Relaxed surfaces of WZnAl2 (I4/mmm)

Miller indices refer to the conventional cell with roughly a = 3.8 Å, c = 8.3 Å. A slab's termination, or an adsorbate's site, needn't be the most stable one. Unless it was free, the lattice is the bulk crystal's, which may come from another functional.

A (112) slab (8 Al, 4 W and 4 Zn atoms), relaxed in r2SCAN:
16
Lattice="4.9036 0 0 0 5.3226 0 0 0 21.4458" pbc="T T F"
Zn 0.086 2.661 7.138
Al 2.475 1.28 7.367
Al 2.475 4.043 7.367
W 4.891 0 7.519
W 3.462 2.661 9.545
Al 0.991 1.332 9.591
Al 0.991 3.99 9.591
Zn 3.413 0 9.657
Zn 2.061 2.661 11.789
W 2.012 0 11.901
Al 4.483 1.329 11.855
Al 4.483 3.994 11.855
W 0.583 2.661 13.927
Al 2.999 1.382 14.079
Al 2.999 3.941 14.079
Zn 0.484 0 14.308

A (112) slab with N added as an adsorbate (16 Al, 1 N, 8 W and 8 Zn atoms), relaxed in r2SCAN with the first 16 atoms held:
33
Lattice="4.9036 5.3226 0 -4.9036 5.3226 0 0 0 21.4458" pbc="T T F"
Zn 0.086 2.661 5.888
Zn 0.086 7.984 5.888
Al -2.428 4.043 6.117
Al 2.475 4.043 6.117
Al -2.428 6.602 6.117
Al 2.475 6.602 6.117
W -0.013 5.323 6.269
W 4.891 5.323 6.269
Al 0.991 1.332 8.341
W -1.442 2.661 8.295
Al 0.991 3.99 8.341
Al 0.991 6.655 8.341
W -1.442 7.984 8.295
Al 0.991 9.313 8.341
Zn -1.49 5.323 8.407
Zn 3.413 5.323 8.407
Zn 2.061 2.654 10.541
Zn 2.062 7.97 10.516
Al -0.431 1.319 10.602
Al -0.419 3.981 10.568
Al -0.448 6.637 10.617
Al -0.45 9.316 10.596
W -2.91 5.301 10.651
W 2.016 5.33 10.685
W 0.571 2.67 12.665
Al -1.807 3.977 12.788
Al 3.006 6.766 12.848
W 0.586 8.092 12.751
Al -1.983 6.676 12.85
Al 2.791 3.97 12.959
Zn 0.463 5.395 13.082
Zn -4.353 5.493 13.215
N -0.445 9.128 13.836

A (112) slab with N added as an adsorbate (16 Al, 1 N, 8 W and 8 Zn atoms), relaxed in r2SCAN with the first 16 atoms held:
33
Lattice="4.9036 5.3226 0 -4.9036 5.3226 0 0 0 21.4458" pbc="T T F"
Zn 0.086 2.661 5.888
Zn 0.086 7.984 5.888
Al -2.428 4.043 6.117
Al 2.475 4.043 6.117
Al -2.428 6.602 6.117
Al 2.475 6.602 6.117
W -0.013 5.323 6.269
W 4.891 5.323 6.269
Al 0.991 1.332 8.341
W -1.442 2.661 8.295
Al 0.991 3.99 8.341
Al 0.991 6.655 8.341
W -1.442 7.984 8.295
Al 0.991 9.313 8.341
Zn -1.49 5.323 8.407
Zn 3.413 5.323 8.407
Zn 2.053 7.981 10.53
Al -0.447 1.304 10.557
Zn 2.085 2.663 10.573
Al -0.445 4.006 10.617
W -2.9 5.329 10.644
Al -0.403 6.654 10.569
Al -0.43 9.306 10.599
W 2.017 5.31 10.668
W 0.583 7.986 12.667
W 0.689 2.724 12.767
Al -1.998 3.956 12.838
Al -1.786 6.646 12.803
Al 3.04 6.748 12.832
Al 3.144 3.988 12.978
Zn -4.384 5.352 13.078
Zn 0.572 5.46 13.252
N 1.505 3.782 13.993
